Relaxed structures: GaAs0.0625Sb0.9375/In0.75Al0.25As on InP(001)

Each layer is strained to the substrate's lattice, and an alloy is one quasirandom cell.

A superlattice of the two layers (Al5As26Ga24In19Sb22), relaxed in r2SCAN:
96
Lattice="8.3226 0 0 0 8.3226 0 0 0 36.9956" pbc="T T T"
Ga 0.01 4.165 0.812
Ga 4.149 4.164 0.824
Ga 0.092 8.318 0.866
Ga 4.075 8.318 0.899
Sb 2.076 4.162 2.386
Sb 6.244 4.164 2.373
As 2.075 8.32 2.357
Sb 6.253 8.319 2.368
Ga 2.076 1.979 3.839
Ga 2.076 6.342 3.842
Ga 6.245 2.078 3.927
Ga 6.245 6.244 3.932
Sb 0.02 2.061 5.462
Sb 4.14 2.06 5.455
Sb 0.021 6.261 5.465
Sb 4.14 6.262 5.458
Ga -0.001 0 7.049
Ga 4.161 0 7.046
Ga 0.018 4.161 7.021
Ga 4.145 4.161 7.016
Sb 2.081 0 8.609
Sb 6.241 0 8.606
Sb 2.081 4.161 8.608
Sb 6.243 4.161 8.602
Ga 2.08 2.08 10.173
Ga 6.243 2.066 10.188
Ga 2.08 6.243 10.173
Ga 6.243 6.257 10.188
Sb 4.148 2.06 11.75
Sb 4.148 6.263 11.75
Sb 0.014 2.054 11.757
Sb 0.014 6.269 11.758
Ga 4.164 4.161 13.276
Ga 8.32 4.161 13.276
Ga 0.089 0.001 13.394
Ga 4.073 0 13.369
Sb 2.08 4.162 14.825
Sb 6.243 4.161 14.84
As 2.097 0.001 14.854
Sb 6.227 0.001 14.872
Ga 2.098 1.999 16.318
Ga 2.098 6.325 16.317
Ga 6.225 2.091 16.425
Ga 6.225 6.232 16.422
Sb 0.03 2.06 17.905
Sb 0.028 6.264 17.9
Sb 4.13 2.154 17.964
Sb 4.131 6.171 17.959
In 0.028 4.165 19.693
Al 4.134 4.166 19.663
In 0.003 8.319 19.73
In 4.159 8.319 19.675
As 6.124 4.166 21.11
As 2.202 4.173 21.173
As 2.107 8.309 21.269
As 6.217 8.318 21.25
In 2.151 2.1 22.777
In 6.175 2.112 22.756
In 2.153 6.22 22.823
In 6.178 6.209 22.772
As 8.317 2.096 24.228
As 8.304 6.228 24.272
As 4.17 2.086 24.449
As 4.193 6.237 24.492
Al 4.183 0.019 25.82
In 8.294 0.02 25.811
Al 4.182 4.143 25.82
In 8.295 4.143 25.817
As 2.187 0.002 27.233
As 2.18 4.159 27.21
As 6.126 0.102 27.327
As 6.135 4.059 27.305
In 2.134 2.097 28.797
Al 6.186 2.097 28.786
In 2.142 6.225 28.791
In 6.187 6.228 28.782
As 8.218 2.086 30.168
As 4.269 2.184 30.336
As 8.322 6.241 30.265
As 4.169 6.14 30.434
In 4.18 0.025 31.83
In 8.302 0.029 31.786
Al 4.19 4.138 31.843
In 8.296 4.136 31.803
As 2.172 4.136 33.245
As 2.066 0.019 33.342
As 6.15 4.154 33.333
As 6.255 0.004 33.39
In 2.095 2.105 34.891
In 6.23 2.083 34.943
In 2.095 6.214 34.85
In 6.231 6.237 34.929
As 0.025 2.081 36.487
As 4.137 2.065 36.516
As 0.032 6.24 36.469
As 4.13 6.256 36.495
